Relaxed crystal structures

CuNi2InS4 (I-42m), relaxed in PBEsol:
{"group": "I-42m", "cell": {"a": 5.229, "c": 10.414}, "sites": [["Cu", "2a", 0, 0, 0], ["In", "2b", 0, 0, 0.5], ["Ni", "4d", 0, 0.5, 0.25], ["S", "8i", 0.2289, 0.2289, 0.1413]]}

Cu2Ni4Si3S9 (Imm2), relaxed in PBEsol:
{"group": "Imm2", "cell": {"a": 10.64, "b": 10.555, "c": 5.191}, "sites": [["Si", "2a", 0, 0, 0], ["Si", "4d", 0, 0.33, -0.001], ["Cu", "4c", 0.3344, 0, 0.0379], ["Ni", "8e", 0.3393, 0.3337, 0.0305], ["S", "2b", 0, 0.5, 0.2589], ["S", "4d", 0, 0.1667, 0.2722], ["S", "4c", 0.1671, 0, 0.7736], ["S", "8e", 0.3281, 0.1717, 0.2857]]}
